Relaxed structures: amorphous SiO2/HfO2 with an oxide layer of 75% Ag and 25% Ba

Each slab has the added oxide between SiO2 below and HfO2 above. Learned potentials melted, quenched and relaxed it. DFT then relaxed only its middle, for up to 12 steps.

A slab (Ag6Ba2Hf24O101Si24), relaxed in r2SCAN:
157
Lattice="10.5 0 0 0 10.5 0 0 0 29" pbc="T T F"
O 6.931 1.698 5.24
O 6.355 4.455 5.47
O 7.755 9.486 5.464
O 8.863 3.273 5.589
O 6.727 7.056 5.739
O 9.401 7.14 5.827
Si 7.271 3.165 5.884
Si 6.895 0.259 6.042
O 5.298 10.439 6.044
O 0.881 2.665 6.077
Si 8.002 7.991 6.126
O 4.234 6.1 6.154
Si 5.842 5.8 6.285
O 1.516 6.285 6.293
O 3.029 1.208 6.662
Si 10.006 3.238 6.726
O 3.01 3.944 6.684
Si 10.464 6.344 6.833
Si 2.876 5.554 6.878
Si 2.219 2.569 6.996
Si 4.367 0.51 7.247
O 10.113 4.796 7.172
O 7.133 3.147 7.497
O 7.339 0.576 7.6
O 8.03 8.326 7.711
O 6.109 5.636 7.872
O 9.803 2.257 8.045
O 5.075 1.674 8.15
O 4.183 9.731 8.21
O 10.271 7.116 8.257
Si 6.678 1.872 8.367
O 2.779 5.827 8.478
O 1.797 2.549 8.576
Si 8.895 7.682 8.915
Si 0.331 2.132 9.271
Si 6.404 6.263 9.307
O 5.506 7.62 9.393
O 7.97 6.56 9.581
Si 4.858 9.094 9.606
O 6.872 2.32 9.905
O 0.532 0.776 10.013
O 9.343 8.766 10.005
Si 2.627 5.467 10.05
O 6.055 10.043 10.237
O 10.345 3.325 10.296
O 6.227 4.98 10.257
O 1.245 6.055 10.63
O 2.863 3.927 10.746
O 3.75 9.043 10.823
Si 6.655 3.576 10.92
O 3.955 5.972 10.889
Ba 2.415 1.188 11.42
Si 9.206 8.602 11.607
Si 9.63 3.439 11.744
O 8.035 3.728 11.72
Si 4.078 4.546 11.739
O 5.266 3.414 11.809
Si 6.662 9.908 11.774
O 7.604 8.594 11.912
Si 0.51 6.107 12.094
O 9.845 7.208 12.068
O 7.579 0.673 12.231
O 9.865 9.869 12.364
O 9.89 2.034 12.518
O 10.382 4.666 12.479
Si 3.928 9.004 12.512
O 5.389 9.723 12.743
Si 9.075 0.679 12.94
O 3.614 4.884 13.243
O 1.563 6.529 13.22
O 3.996 7.525 13.15
O 2.802 9.914 13.153
Si 3.074 6.352 13.812
O 9.053 0.595 14.524
O 6.115 4.607 15.002
Ag 4.813 3.037 15.265
O 8.994 3.627 15.409
O 3.016 6.465 15.387
Ba 2.379 10.09 15.819
Ag 10.472 5.243 15.995
Hf 9.363 1.841 16.061
O 4.213 1.326 16.284
Ag 6.062 10.366 16.372
O 0.843 1.6 16.466
Hf 7.242 4.314 16.453
Ag 2.689 4.854 16.625
O 8.429 5.979 16.643
O 7.433 1.937 16.663
Ag 4.207 7.12 17.655
O 6.11 5.797 17.873
Ag 0.922 6.965 17.939
O 2.474 8.601 17.877
O 6.384 8.649 17.896
O 9.395 0.718 18.033
O 9.416 8.29 18.037
O 2.52 3.392 18.123
Hf 7.75 7.106 18.147
Hf 4.242 2.046 18.184
O 9.545 3.192 18.181
O 6.063 3.313 18.158
Hf 0.804 1.751 18.491
O 2.765 0.762 18.624
Hf 7.629 1.692 18.703
O 5.696 0.758 18.814
O 0.776 5.362 19.435
O 7.973 5.501 19.503
Hf 5.964 4.689 19.639
O 4.154 5.579 19.637
Hf 2.381 9.434 19.643
Hf 9.549 9.468 19.598
O 0.676 0.158 19.7
Hf 6.133 9.464 19.723
Hf 9.588 4.346 19.815
O 7.848 0.094 19.936
Hf 2.554 4.483 19.904
O 4.255 3.054 20.103
O 7.713 8.098 20.1
O 4.274 8.761 20.144
O 0.81 2.953 20.174
O 7.779 3.039 20.176
O 0.768 8.246 20.163
O 9.524 1.189 21.749
O 2.521 6.443 21.75
O 6.027 6.445 21.747
O 9.53 6.438 21.747
O 2.526 1.194 21.752
O 6.029 1.195 21.751
O 2.527 3.72 21.94
O 6.026 3.721 21.938
O 9.526 3.714 21.944
O 2.526 8.969 21.941
O 6.026 8.971 21.939
O 9.528 8.966 21.94
Hf 0.777 2.601 22.232
Hf 4.276 2.604 22.233
Hf 7.775 2.601 22.234
Hf 0.776 7.849 22.233
Hf 4.275 7.855 22.23
Hf 7.775 7.853 22.228
Hf 2.526 5.187 23.331
Hf 6.026 5.188 23.329
Hf 9.526 5.186 23.332
Hf 2.527 10.436 23.333
Hf 6.027 10.437 23.332
Hf 9.526 10.435 23.332
O 0.774 1.226 23.704
O 4.277 1.229 23.703
O 7.777 1.228 23.708
O 0.773 6.477 23.708
O 4.274 6.479 23.699
O 7.776 6.48 23.7
O 0.777 4.036 23.758
O 4.277 4.038 23.758
O 7.773 4.039 23.758
O 0.777 9.285 23.76
O 4.277 9.287 23.759
O 7.775 9.287 23.755

A slab (Ag6Ba2Hf24O101Si24), relaxed in r2SCAN:
157
Lattice="10.5 0 0 0 10.5 0 0 0 29" pbc="T T F"
O 0.493 5.216 5.195
O 2.573 7.153 5.383
O 10.473 7.84 5.638
O 10.097 2.412 5.799
Si 1.056 6.641 5.821
O 5.292 7.533 5.903
O 3.752 9.564 5.935
O 7.954 8.522 6.048
Si 0.107 3.94 6.187
Si 3.743 7.962 6.235
O 7.368 5.939 6.263
O 5.491 1.182 6.402
Si 6.806 7.455 6.518
O 10.063 10.273 6.525
Si 9.496 8.738 6.59
O 2.925 1.389 6.674
Si 4.159 0.345 6.827
O 8.011 1.134 6.935
Si 9.605 1.288 6.907
O 1.523 3.655 6.891
O 6.892 3.44 7.055
O 9.396 4.462 7.125
Si 6.64 1.864 7.332
Si 7.82 4.749 7.288
O 1.114 6.364 7.413
Si 2.595 2.684 7.565
O 3.295 7.754 7.8
O 3.906 3.559 7.884
O 6.683 7.696 8.13
O 9.544 8.254 8.152
O 10.08 1.79 8.401
O 5.128 5.672 8.352
O 4.412 10.347 8.364
Si 2.109 6.927 8.545
O 7.615 5.301 8.807
O 6.284 1.548 8.898
O 2.072 2.208 9.001
Si 4.027 4.717 9.005
Si 6.416 6.373 9.015
O 2.726 5.631 9.303
Si 10.485 8.836 9.429
O 0.531 10.345 9.384
Si 5.162 0.586 9.618
O 1.28 7.849 9.556
Si 0.68 1.549 9.65
Ag 8.282 2.974 9.717
O 4.107 1.48 10.437
O 10.427 2.944 10.362
O 4.539 4.04 10.384
O 6.322 6.513 10.618
O 5.99 10.106 10.644
O 9.645 8.636 10.812
O 1.191 1.233 11.294
Si 3.859 2.87 11.295
O 7.01 3.973 11.518
O 2.482 3.533 11.807
Si 6.949 5.6 11.817
O 7.273 1.443 11.96
O 8.538 5.969 11.967
Si 6.698 10.44 12.089
Hf 0.507 3.264 12.193
Si 9.517 8.964 12.385
O 7.96 9.498 12.557
O 4.563 2.386 12.687
Si 7.532 2.889 12.652
Si 1.333 0.62 12.79
O 9.114 3.022 12.899
O 0.18 9.972 12.929
O 2.89 0.205 13.028
O 0.379 5.205 13.061
O 6.163 5.816 13.184
O 5.523 10.433 13.232
Si 9.499 6.066 13.275
O 9.827 7.675 13.359
Si 4.266 1.003 13.495
O 0.939 1.903 13.713
O 6.868 3.139 14.088
Ag 2.27 4.755 14.297
O 8.738 5.588 14.626
Hf 6.841 5.024 14.945
O 4.232 1.29 15.053
Ag 1.374 7.485 15.23
Ba 9.197 2.524 15.827
Ag 3.329 2.828 16.08
O 5.796 6.245 16.079
O 2.21 9.203 16.176
Ba 4.803 9.545 16.263
Ag 3.617 5.793 16.437
O 7.13 3.926 16.614
O 2.387 4.096 17.474
Ag 1.043 6.117 17.644
O 10.492 0.946 17.805
O 5.18 1.169 17.839
O 10.224 4.013 17.752
O 0.104 8.154 17.771
Hf 1.337 9.8 17.851
O 2.495 1.106 17.955
O 4.973 4.432 17.998
O 5.391 7.778 18.054
Hf 6.351 2.797 18.207
Hf 6.377 6.001 18.155
O 8.025 1.773 18.267
Hf 1.22 2.645 18.422
O 8.28 6.527 18.541
O 2.901 9.389 18.993
O 7.337 4.301 19.248
O 2.878 6.308 19.222
O 8.185 9.542 19.238
Hf 4.005 0.907 19.44
Hf 9.256 4.598 19.433
Hf 9.421 7.999 19.386
Hf 9.183 0.705 19.46
Hf 3.728 4.537 19.557
Hf 4.15 7.935 19.566
O 2.615 2.837 19.83
O 0.19 9.743 19.909
O 5.221 2.639 19.97
O 10.308 2.707 19.961
O 5.337 6.115 20
O 10.413 6.183 20
O 5.126 9.772 20.05
O 4.061 0.954 21.628
O 9.311 0.951 21.624
O 4.061 4.458 21.63
O 9.312 4.453 21.62
O 4.06 7.954 21.631
O 9.31 7.952 21.621
O 1.341 0.951 21.828
O 6.59 0.951 21.814
O 1.342 4.45 21.824
O 6.591 4.451 21.816
O 6.588 7.949 21.822
O 1.341 7.953 21.826
Hf 0.228 2.7 22.11
Hf 5.476 2.7 22.106
Hf 0.228 6.201 22.106
Hf 5.474 6.198 22.113
Hf 0.227 9.7 22.109
Hf 5.476 9.701 22.108
Hf 8.062 0.949 23.206
Hf 2.815 0.951 23.216
Hf 8.064 4.448 23.205
Hf 2.813 4.45 23.217
Hf 8.065 7.947 23.207
Hf 2.813 7.951 23.218
O 1.668 2.701 23.641
O 4.111 2.704 23.582
O 6.918 2.698 23.629
O 9.359 2.703 23.58
O 1.668 6.201 23.637
O 4.111 6.201 23.592
O 6.918 6.197 23.635
O 9.36 6.198 23.577
O 1.669 9.701 23.64
O 4.112 9.703 23.587
O 6.919 9.702 23.63
O 9.36 9.697 23.58

A slab (Ag6Ba2Hf24O101Si24), relaxed in r2SCAN:
157
Lattice="10.5 0 0 0 10.5 0 0 0 29" pbc="T T F"
O 1.396 0.926 5.337
O 4.021 1.155 5.379
O 2.792 8.955 5.384
O 6.609 2.054 5.533
O 0.823 3.657 5.643
Si 2.76 0.124 5.797
O 9.337 1.757 5.785
O 4.261 6.503 5.834
O 4.731 3.863 5.907
Si 0.438 2.083 6.027
Si 5.057 2.26 6.065
O 1.676 6.366 6.232
Si 2.963 7.455 6.215
O 9.622 5.495 6.444
Si 7.914 2.068 6.538
Si 0.707 5.04 6.581
Si 5.08 5.308 6.632
O 6.716 5.609 6.645
O 8.079 3.522 7.242
Si 8.201 5.135 7.214
O 2.84 0.066 7.417
O 0.707 1.94 7.609
O 7.493 1.018 7.728
O 5.08 1.998 7.678
O 3.342 8.028 7.692
O 5.368 9.921 7.991
O 1.086 4.467 8.093
O 4.499 5.243 8.162
Si 3.788 9.513 8.185
Si 6.01 0.874 8.407
O 8.447 5.785 8.671
Si 0.792 3.009 8.812
Ag 5.965 4.081 9.344
O 2.221 2.956 9.627
O 3.196 9.45 9.703
O 10.098 2.929 9.831
O 8.655 8.277 9.771
O 9.091 0.497 9.915
O 7.491 2.729 9.854
Ba 2.938 6.051 9.943
O 5.941 0.67 9.99
Si 8.634 6.666 10.018
O 0.541 9.216 10.223
Si 8.8 2.058 10.39
Si 9.437 9.539 10.512
O 10.056 6.287 10.744
Si 1.969 9.745 10.76
O 1.832 0.82 11.035
Si 2.605 2.221 11.028
O 7.45 6.179 11.024
O 4.198 2.095 11.158
Si 5.341 0.962 11.454
O 8.91 2.102 12.023
O 4.672 10.131 12.022
O 2.378 8.977 12.108
O 9.048 9.575 12.068
O 2.068 3.12 12.228
O 7.028 3.869 12.39
Si 10.272 6.24 12.384
O 6.417 1.395 12.527
Si 7.448 5.398 12.473
O 1.203 5.5 12.518
O 3.768 5.138 12.571
O 4.41 7.61 12.65
Si 7.593 2.435 12.934
Si 3.825 9.101 12.924
O 8.985 5.48 13.023
O 10.402 7.685 13.019
Si 2.332 4.468 13.077
O 6.304 6.068 13.364
Si 4.704 6.237 13.459
Si 9.485 8.985 13.537
O 3.661 9.501 14.45
O 10.44 9.895 14.446
O 7.873 2.39 14.493
O 8.247 8.58 14.468
O 2.225 4.128 14.612
Ag 1.718 8.385 14.826
O 4.207 6.121 14.956
O 5.279 3.199 15.526
Ba 0.693 1.491 15.805
O 10.316 7.236 15.92
Hf 3.736 4.297 15.999
Ag 9.63 5.142 16.054
Ag 4.619 0.167 16.231
Hf 7.044 2.662 16.367
Hf 9.045 8.69 16.39
Ag 4.761 7.845 16.636
O 9.128 3.002 16.844
O 2.66 2.978 17.043
O 9.618 10.465 17.13
O 7.178 8.322 17.159
Ag 1.5 7.415 17.263
O 6.407 1.048 17.379
O 6.727 4.223 17.566
O 3.51 5.441 17.555
O 2.693 0.441 17.717
O 3.296 8.059 18.317
O 10.129 5.111 18.365
O 9.812 8.325 18.474
O 0.613 1.738 18.839
Hf 9.632 3.166 18.765
Hf 2.649 2.45 18.888
Hf 6.767 8.171 19.057
Hf 9.911 10.378 19.115
O 8.388 1.55 19.242
Hf 3.149 9.817 19.173
Hf 6.533 5.074 19.319
O 5.322 6.771 19.264
Hf 6.378 0.905 19.431
O 4.485 1.576 19.424
Hf 3.304 6.009 19.402
O 7.935 6.661 19.512
Hf 10.072 6.602 19.557
O 5.242 9.567 19.674
O 1.763 4.005 19.776
O 1.505 6.805 19.758
O 8.028 9.61 19.83
O 8.219 4.07 19.932
O 4.723 4.318 19.866
O 1.263 9.672 19.859
O 3.08 0.236 21.48
O 6.57 0.237 21.481
O 10.07 0.236 21.478
O 3.078 5.485 21.479
O 6.572 5.487 21.479
O 10.075 5.487 21.477
O 3.077 2.955 21.669
O 6.579 2.957 21.671
O 10.075 2.956 21.667
O 3.074 8.207 21.678
O 6.569 8.206 21.68
O 10.07 8.207 21.681
Hf 1.326 4.07 21.956
Hf 4.827 4.073 21.956
Hf 8.326 4.071 21.957
Hf 1.322 9.318 21.962
Hf 4.822 9.323 21.967
Hf 8.319 9.319 21.964
Hf 3.074 1.484 23.062
Hf 6.574 1.485 23.064
Hf 10.073 1.484 23.061
Hf 3.073 6.731 23.067
Hf 6.569 6.731 23.068
Hf 10.071 6.73 23.067
O 1.323 0.184 23.434
O 4.823 0.188 23.443
O 8.32 0.185 23.437
O 1.322 5.431 23.433
O 4.823 5.433 23.438
O 8.323 5.433 23.436
O 1.323 2.626 23.48
O 4.825 2.631 23.482
O 8.327 2.629 23.486
O 1.322 7.874 23.49
O 4.819 7.878 23.496
O 8.318 7.875 23.491

A slab (Ag6Ba2Hf24O101Si24), relaxed in r2SCAN:
157
Lattice="10.5 0 0 0 10.5 0 0 0 29" pbc="T T F"
O 1.267 0.123 5.357
O 2.345 2.781 5.529
O 0.49 7.967 5.461
O 6.557 0.323 5.551
O 9.202 10.196 5.598
O 3.813 0.568 5.669
O 9.549 5.747 5.849
Si 0.176 9.542 5.929
Si 2.338 1.19 5.986
O 1.743 5.409 6.014
O 5.148 8.707 5.958
O 7.135 4.186 6.175
O 4.388 4.452 6.242
Si 0.481 6.482 6.247
Si 5.132 10.328 6.214
O 7.004 6.656 6.27
Si 2.765 4.144 6.384
Si 7.849 10.387 6.482
Si 8.097 5.47 6.55
Si 6.256 7.944 6.889
Si 5.749 4.013 7.065
O 7.51 8.94 7.153
O 0.181 9.492 7.543
O 1.971 1.234 7.57
O 5.652 2.505 7.619
O 7.8 0.941 7.743
O 5.297 0.058 7.84
O 0.517 6.892 7.821
O 2.685 3.723 7.954
O 8.501 5.274 8.126
O 5.387 7.601 8.22
Si 6.307 1.23 8.391
O 5.978 4.854 8.456
Si 0.326 8.301 8.611
Si 2.272 2.344 8.699
Si 7.34 5.238 9.265
Ag 3.211 5.416 9.386
O 9.527 8.325 9.511
O 3.523 1.954 9.64
O 1.01 2.675 9.642
O 1.612 8.438 9.716
Si 5.619 7.402 9.805
O 6.442 1.247 10.005
O 7.073 6.645 9.955
O 7.473 4.138 10.446
Ag 9.642 10.236 10.415
O 4.436 6.662 10.515
O 6.002 8.824 10.545
O 1.054 6.172 10.95
Si 3.82 2.427 11.169
O 4.863 3.668 11.171
Si 1.396 7.775 11.181
Si 0.879 2.576 11.275
O 0.137 1.229 11.62
Si 6.208 1.168 11.616
Si 6.415 3.942 11.666
O 4.589 1.19 11.902
O 2.409 2.714 11.868
O 0.125 3.86 11.905
Si 6.685 8.793 11.996
O 8.171 8.285 12.149
Si 0.414 5.394 12.232
O 2.647 7.809 12.24
O 0.223 8.36 12.177
O 6.851 2.493 12.304
O 6.69 10.369 12.44
O 6.426 5.221 12.632
O 9.513 6.067 12.66
Si 9.436 7.679 12.921
O 5.766 7.908 13.011
Ag 9.735 0.764 13.393
O 1.471 5.68 13.469
O 4.074 5.974 13.528
Si 5.644 6.339 13.512
Si 2.691 6.79 13.531
Ba 4.142 9.993 14.338
O 9.383 7.904 14.503
O 2.585 7.716 14.847
O 6.264 6.349 14.988
O 8.705 0.209 15.055
O 2.967 1.497 15.072
O 7.514 3.561 15.213
Ag 0.882 1.586 15.695
O 5.746 1.189 15.811
Hf 7.721 1.742 15.94
O 0.895 9.692 16.008
O 4.651 4.156 16.095
Hf 9.551 9.09 16.112
Hf 6.575 4.919 16.278
Hf 4.154 2.271 16.383
Ba 0.065 4.928 16.484
Hf 2.021 8.118 16.747
O 9.572 2.361 16.757
O 2.445 6.16 17.216
O 3.472 9.403 17.213
O 2.399 3.179 17.346
O 0.083 7.642 17.312
O 8.056 5.74 17.387
O 8.219 9.755 17.463
O 7.29 2.526 17.795
Hf 3.64 4.796 17.993
O 5.569 5.444 18.189
O 4.62 2.772 18.395
Hf 9.288 2.496 18.753
O 0.212 3.837 18.938
O 5.758 8.258 18.923
O 0.288 1.219 19.015
Hf 4.052 9.453 19.107
O 5.655 0.344 19.166
Hf 1.849 2.485 19.225
Hf 7.202 6.074 19.17
Hf 7.283 9.515 19.174
Ag 0.536 9.49 19.319
Hf 6.194 2.209 19.408
Ag 0.638 6.638 19.401
O 2.972 0.76 19.702
O 7.907 4.216 19.734
O 8.253 7.765 19.724
O 2.899 7.993 19.694
O 8.073 0.981 19.765
O 2.899 4.284 19.753
O 1.593 2.56 21.373
O 6.839 2.566 21.378
O 1.585 6.064 21.377
O 6.837 6.06 21.363
O 1.586 9.555 21.379
O 6.84 9.556 21.372
O 4.117 2.559 21.572
O 9.366 2.563 21.567
O 4.111 6.06 21.565
O 9.364 6.063 21.576
O 4.114 9.558 21.566
O 9.365 9.564 21.579
Hf 3.002 0.809 21.858
Hf 8.253 0.813 21.862
Hf 3.001 4.309 21.856
Hf 8.25 4.313 21.857
Hf 2.996 7.81 21.86
Hf 8.252 7.812 21.857
Hf 5.587 6.059 22.948
Hf 0.337 2.562 22.956
Hf 5.585 2.56 22.961
Hf 0.335 6.061 22.964
Hf 0.337 9.561 22.966
Hf 5.585 9.557 22.954
O 1.63 0.811 23.329
O 6.879 0.809 23.33
O 1.63 4.313 23.328
O 6.879 4.316 23.329
O 1.629 7.812 23.338
O 6.878 7.806 23.325
O 4.439 0.808 23.385
O 9.69 0.818 23.39
O 4.439 4.311 23.382
O 9.688 4.31 23.386
O 4.438 7.809 23.381
O 9.687 7.813 23.391

A slab (Ag6Ba2Hf24O101Si24), relaxed in r2SCAN:
157
Lattice="10.5 0 0 0 10.5 0 0 0 29" pbc="T T F"
O 7.506 3.908 5.195
O 5.923 6.235 5.385
O 10.264 2.8 5.473
Si 8.931 3.667 5.981
O 4.933 3.802 6.028
Si 6.281 4.722 5.956
O 3.517 6.931 6.014
O 5.306 8.948 6.027
O 1.143 0.468 6.103
O 2.437 2.69 6.109
O 4.754 1.205 6.32
O 9.44 5.187 6.291
Si 5.055 7.336 6.25
Si 0.943 2.064 6.388
O 1.452 8.335 6.509
Si 3.985 2.627 6.657
O 1.377 5.684 6.834
Si 2.263 7.018 7.017
Si 4.836 10.209 6.985
Si 1.723 9.815 7.088
O 8.547 2.899 7.364
O 6.855 5.044 7.445
O 3.308 9.922 7.413
Si 10.419 5.594 7.512
O 5.298 7.05 7.838
O 0.447 2.175 7.957
O 3.798 2.827 8.262
O 10.167 6.987 8.289
O 5.816 10.239 8.291
Si 6.586 6.3 8.43
Si 9.658 3 8.543
O 7.691 7.498 8.495
O 1.031 9.946 8.509
O 2.628 7.058 8.597
O 10.247 4.505 8.695
Si 9.082 7.512 9.355
Si 5.581 0.469 9.725
O 5.851 2.103 9.666
Si 4.211 2.353 9.729
O 6.133 5.681 9.85
O 9.018 2.53 9.931
O 9.645 8.92 9.883
O 3.963 0.73 10.008
Si 0.68 9.46 9.993
Si 2.784 7.177 10.197
O 8.964 6.554 10.629
O 1.751 8.378 10.591
O 4.339 7.433 10.732
O 3.513 3.297 10.794
O 2.379 5.748 10.863
O 6.382 10.264 10.938
O 0.594 0.204 11.037
Si 5.462 6.306 11.198
Si 8.588 2.878 11.455
Si 3.164 4.589 11.728
O 8.24 4.395 11.757
O 7.289 2.05 11.942
Si 8.282 6.019 11.994
O 4.648 5.215 12.075
O 6.773 6.693 12.078
Si 7.164 0.44 12.204
O 8.699 10.384 12.229
Si 10.155 0.619 12.269
O 9.836 2.237 12.337
O 2.345 4.162 13.004
O 9.108 6.268 13.324
Ag 0.354 4.855 13.427
O 0.282 0.236 13.693
O 6.534 0.3 13.663
Ag 4.527 0.097 14.181
O 1.635 8.4 14.209
Ag 3.69 7.719 14.29
Ag 2.676 2.558 14.446
Ag 5.586 2.615 14.469
Si 1.36 9.909 14.663
O 2.598 0.391 14.885
O 5.83 7.337 14.906
Ag 6.493 5.31 15.075
Ba 8.636 1.159 15.43
Ba 10.025 7.127 15.468
O 7.379 3.488 15.917
O 4.306 3.676 15.891
O 0.487 4.729 15.898
O 0.405 9.807 16.017
Si 6.036 8.318 16.157
O 7.352 9.327 16.202
O 4.561 9.008 16.422
O 6.416 7.613 17.615
O 9.478 2.98 17.744
Hf 3.915 4.141 17.663
Hf 7.703 4.133 17.721
Hf 0.569 4.343 17.72
O 2.132 3.043 17.79
O 2.46 5.605 17.768
O 9.142 5.6 17.752
O 9.171 0.32 17.905
O 2.311 0.37 17.912
O 5.818 5.011 17.978
Hf 0.53 9.758 18.013
Hf 3.847 9.531 18.211
O 5.81 10.427 18.19
O 9.589 8.288 18.267
Hf 7.653 9.357 18.329
O 1.953 8.372 18.412
O 4.271 2.628 19.061
O 7.353 2.625 19.075
O 4.269 7.893 19.307
Hf 9.331 1.721 19.411
Hf 2.272 1.764 19.388
Hf 5.872 6.561 19.355
Hf 2.505 6.695 19.41
Hf 5.801 1.398 19.517
Hf 9.159 6.691 19.454
O 0.538 2.786 19.746
O 0.57 5.809 19.726
O 0.506 0.24 19.841
O 7.503 7.928 19.774
O 4.08 5.432 19.908
O 7.611 5.366 19.877
O 3.975 0.234 19.952
O 7.635 0.226 19.963
O 2.315 6.632 21.547
O 5.813 6.636 21.547
O 2.316 1.385 21.563
O 5.817 1.389 21.563
O 9.318 1.384 21.564
O 9.319 6.633 21.55
O 2.316 4.103 21.748
O 9.32 4.103 21.746
O 5.818 4.107 21.75
O 2.316 9.358 21.755
O 5.818 9.361 21.758
O 9.316 9.357 21.754
Hf 0.569 5.22 22.029
Hf 4.066 5.219 22.029
Hf 7.57 5.219 22.027
Hf 0.567 10.472 22.046
Hf 4.066 10.471 22.045
Hf 7.568 10.473 22.048
Hf 2.317 2.635 23.145
Hf 5.818 2.637 23.145
Hf 9.319 2.637 23.145
Hf 2.315 7.878 23.136
Hf 5.816 7.879 23.136
Hf 9.316 7.881 23.138
O 0.57 1.338 23.522
O 4.068 1.337 23.521
O 7.568 1.339 23.522
O 0.57 6.583 23.506
O 4.065 6.582 23.504
O 7.565 6.584 23.5
O 0.567 3.781 23.564
O 4.066 3.78 23.561
O 7.57 3.782 23.56
O 0.565 9.025 23.567
O 4.065 9.023 23.566
O 7.567 9.025 23.569

A slab (Ag6Ba2Hf24O101Si24), relaxed in r2SCAN:
157
Lattice="10.5 0 0 0 10.5 0 0 0 29" pbc="T T F"
O 0.204 5.249 5.438
O 2.096 7.242 5.571
O 9.776 2.42 5.693
O 7.091 1.838 5.839
O 10 7.893 5.794
O 7.37 8.236 5.777
O 4.869 7.239 5.907
O 8.949 10.359 5.902
Si 0.604 6.722 6.059
Si 8.625 1.405 6.325
Si 10.411 3.842 6.275
O 4.255 3.054 6.443
Si 3.409 7.758 6.416
Si 8.78 8.806 6.375
O 3.461 9.398 6.441
Si 6.324 7.329 6.629
Si 5.748 2.313 6.726
O 7.015 5.874 6.818
O 1.421 3.504 6.858
O 5.224 0.851 7.247
O 9.135 4.276 7.188
O 2.651 1.291 7.434
Si 2.862 2.906 7.365
Si 3.783 0.12 7.472
O 6.499 3.457 7.598
Si 7.624 4.631 7.642
O 0.657 6.54 7.676
O 3.221 7.095 7.894
O 8.755 1.414 7.968
O 8.639 8.682 8.024
O 6.136 8.044 8.093
Si 1.826 6.92 8.717
O 3.176 3.6 8.823
O 3.758 9.966 8.933
Si 7.291 8.768 8.983
O 7.843 4.937 9.206
O 7.026 10.352 9.23
Si 8.216 0.982 9.404
O 1.706 8.356 9.544
O 0.576 3.565 9.579
O 2.015 5.79 9.823
Si 2.02 4.112 9.914
Ag 0.816 1.494 9.962
O 7.689 2.358 10.15
Si 2.958 9.255 10.145
O 9.368 0.38 10.323
O 7.446 8.023 10.391
Si 7.619 3.968 10.484
Ag 10.3 8.805 11.022
O 2.291 10.455 11.039
O 3.818 8.33 11.234
O 6.241 4.188 11.321
O 2.552 3.817 11.418
O 8.799 4.343 11.56
Si 7.528 8.183 12.029
Ag 3.597 5.764 12.082
O 7.819 6.683 12.55
O 8.612 9.229 12.5
Ba 8.627 1.286 12.593
Ag 0.955 4.484 12.587
O 6.055 8.704 12.559
Si 2.201 10.25 12.689
Si 4.474 8.637 12.75
Si 6.056 3.743 12.929
Si 8.486 5.258 12.917
O 1.395 8.95 12.992
O 6.187 2.145 13.093
O 3.812 10.107 13.115
O 1.561 1.101 13.343
Ag 0.44 7.19 13.414
O 4.753 4.434 13.535
O 7.376 4.395 13.697
O 9.883 5.391 13.708
O 4.143 7.703 14.044
Ag 2.971 3.966 14.524
O 10.044 0.989 14.982
Si 1.192 1.118 14.953
Ba 5.103 1.072 15.03
O 1.612 2.58 15.536
O 7.674 10.283 15.593
O 2.078 10.433 15.597
O 7.82 2.441 15.654
Si 4.256 7.227 15.652
Si 8.632 1.059 15.792
O 3.033 6.155 15.891
O 5.722 6.637 15.977
O 3.801 8.426 16.777
O 8.487 4.746 17.337
O 8.674 8.04 17.293
O 8.853 1.032 17.4
O 0.715 4.627 17.402
O 6.247 1.092 17.515
O 6.02 4.49 17.45
Hf 7.217 6.421 17.464
O 1.091 8.023 17.505
Hf 2.126 9.776 17.544
O 0.899 0.977 17.558
Hf 1.862 2.821 17.573
Hf 7.402 3.011 17.597
O 6.239 8.29 17.65
O 3.493 1.615 17.684
Hf 2.064 6.138 17.664
Hf 7.526 9.768 17.695
O 3.14 4.276 18.118
Hf 9.836 4.694 18.94
O 3.608 6.559 18.919
Hf 9.993 8.036 18.922
Hf 4.769 8.208 18.93
Hf 4.895 1.042 18.975
Hf 10.062 1.038 19.049
Hf 4.831 4.752 19.001
O 3.59 9.843 18.968
O 8.779 2.871 19.103
O 8.774 6.401 19.191
O 8.865 9.801 19.207
O 6.111 6.368 19.327
O 0.87 2.808 19.407
O 5.836 2.883 19.425
O 0.817 6.303 19.428
O 0.883 9.818 19.415
O 6.127 9.913 19.476
O 4.925 1.108 21.096
O 10.176 1.109 21.095
O 4.925 4.608 21.098
O 10.176 4.607 21.093
O 4.926 8.107 21.094
O 10.175 8.114 21.094
O 2.204 1.112 21.29
O 7.454 1.106 21.295
O 2.204 4.611 21.291
O 7.452 4.605 21.291
O 2.203 8.113 21.287
O 7.453 8.109 21.293
Hf 1.09 2.861 21.578
Hf 6.338 2.855 21.581
Hf 1.089 6.363 21.575
Hf 6.339 6.357 21.58
Hf 1.087 9.863 21.576
Hf 6.339 9.858 21.581
Hf 3.673 1.109 22.681
Hf 8.927 1.107 22.683
Hf 3.675 4.61 22.683
Hf 8.926 4.606 22.678
Hf 3.673 8.111 22.678
Hf 8.926 8.11 22.681
O 10.222 6.362 23.048
O 4.964 9.858 23.049
O 2.528 2.862 23.107
O 4.97 2.858 23.055
O 7.779 2.858 23.108
O 10.221 2.861 23.051
O 2.529 6.363 23.102
O 4.972 6.362 23.054
O 7.781 6.357 23.103
O 2.523 9.862 23.106
O 7.774 9.858 23.114
O 10.217 9.863 23.05
